Relaxed surfaces of RuW5N6 (I4/mmm)

Miller indices refer to the conventional cell with roughly a = 5.8 Å, c = 8.2 Å. A slab's termination, or an adsorbate's site, needn't be the most stable one. Unless it was free, the lattice is the bulk crystal's, which may come from another functional.

A (110) slab (12 N, 2 Ru and 10 W atoms), relaxed in RPBE with the first 12 atoms held:
24
Lattice="5.8207 0 0 0.0463 5.8205 0 0 0 20.94" pbc="T T F"
W 0 0 9.438
W 2.91 0 9.438
N 1.465 1.454 9.438
W 0.023 2.91 9.438
Ru 2.933 2.91 9.438
N 4.401 4.367 9.438
N 0 0 11.502
N 2.91 0 11.504
W 4.377 1.455 11.504
N 0.023 2.91 11.504
N 2.933 2.91 11.506
W 1.49 4.365 11.504
N 0 0 7.391
N 2.91 0 7.415
N 0.023 2.91 7.415
N 2.933 2.91 7.442
W 4.391 1.441 7.531
W 1.476 4.379 7.531
W 2.91 0 13.421
W 0.023 2.91 13.421
W 2.933 2.91 13.411
Ru 0 0 13.494
N 1.495 1.483 13.876
N 4.372 4.337 13.876

A (110) slab (12 N, 2 Ru and 10 W atoms), relaxed in RPBE with the first 12 atoms held:
24
Lattice="5.8207 0 0 0.0463 5.8205 0 0 0 20.94" pbc="T T F"
N 0 0 6.141
N 2.91 0 6.165
N 0.023 2.91 6.165
N 2.933 2.91 6.192
W 4.391 1.441 6.281
W 1.476 4.379 6.281
W 0 0 8.188
W 2.91 0 8.188
N 1.465 1.454 8.188
W 0.023 2.91 8.188
Ru 2.933 2.91 8.188
N 4.401 4.367 8.188
N 0 0 10.393
N 2.91 0 10.388
W 4.414 1.418 10.449
N 0.023 2.91 10.388
N 2.933 2.91 10.351
W 1.453 4.402 10.449
W 2.91 0 12.309
W 0.023 2.91 12.309
W 2.933 2.91 12.255
Ru 0 0 12.42
N 1.503 1.491 12.775
N 4.364 4.33 12.775

A (110) slab (12 N, 2 Ru and 10 W atoms), relaxed in RPBE with the first 12 atoms held:
24
Lattice="5.8207 0 0 0.0463 5.8205 0 0 0 20.94" pbc="T T F"
N 1.495 1.483 5.814
N 4.372 4.337 5.814
Ru 0 0 6.196
W 2.91 0 6.269
W 0.023 2.91 6.269
W 2.933 2.91 6.279
N 0 0 8.188
N 2.91 0 8.186
W 4.377 1.455 8.186
N 0.023 2.91 8.186
N 2.933 2.91 8.184
W 1.49 4.365 8.186
N 1.466 1.454 10.295
N 4.401 4.367 10.295
W 0 0 10.433
W 2.91 0 10.436
W 0.023 2.91 10.436
Ru 2.933 2.91 10.419
W 4.388 1.444 12.292
W 1.479 4.377 12.292
N 0 0 12.437
N 2.91 0 12.41
N 0.023 2.91 12.41
N 2.933 2.91 12.382

A (110) slab with C added as an adsorbate (1 C, 12 N, 2 Ru and 10 W atoms), relaxed in RPBE with the first 12 atoms held:
25
Lattice="5.8207 0 0 0.0463 5.8205 0 0 0 20.94" pbc="T T F"
N 0 0 6.141
N 2.91 0 6.165
N 0.023 2.91 6.165
N 2.933 2.91 6.192
W 4.391 1.441 6.281
W 1.476 4.379 6.281
W 0 0 8.188
W 2.91 0 8.188
N 1.465 1.454 8.188
W 0.023 2.91 8.188
Ru 2.933 2.91 8.188
N 4.401 4.367 8.188
N 2.97 5.784 10.345
N 0.031 0.03 10.353
W 4.415 1.445 10.428
N 2.912 2.881 10.372
N 5.809 2.921 10.365
W 1.42 4.359 10.451
Ru 0.011 0.068 12.341
W 2.917 2.815 12.292
W 2.999 5.733 12.274
W 5.73 3.053 12.376
N 4.297 4.31 12.879
C 1.508 1.21 13.022
N 1.288 2.397 13.679

A (110) slab with C added as an adsorbate (1 C, 12 N, 2 Ru and 10 W atoms), relaxed in RPBE with the first 12 atoms held:
25
Lattice="5.8207 0 0 0.0463 5.8205 0 0 0 20.94" pbc="T T F"
N 0 0 6.141
N 2.91 0 6.165
N 0.023 2.91 6.165
N 2.933 2.91 6.192
W 4.391 1.441 6.281
W 1.476 4.379 6.281
W 0 0 8.188
W 2.91 0 8.188
N 1.465 1.454 8.188
W 0.023 2.91 8.188
Ru 2.933 2.91 8.188
N 4.401 4.367 8.188
N 2.891 0.013 10.394
N 5.813 0.007 10.381
W 4.426 1.406 10.417
N 2.915 2.928 10.363
N 5.831 2.93 10.394
W 1.441 4.415 10.395
W 0.031 2.945 12.344
W 2.882 2.962 12.276
W 2.922 5.813 12.344
Ru 0.195 5.67 12.505
C 4.424 1.408 12.589
N 1.494 1.528 12.824
N 4.327 4.338 12.824
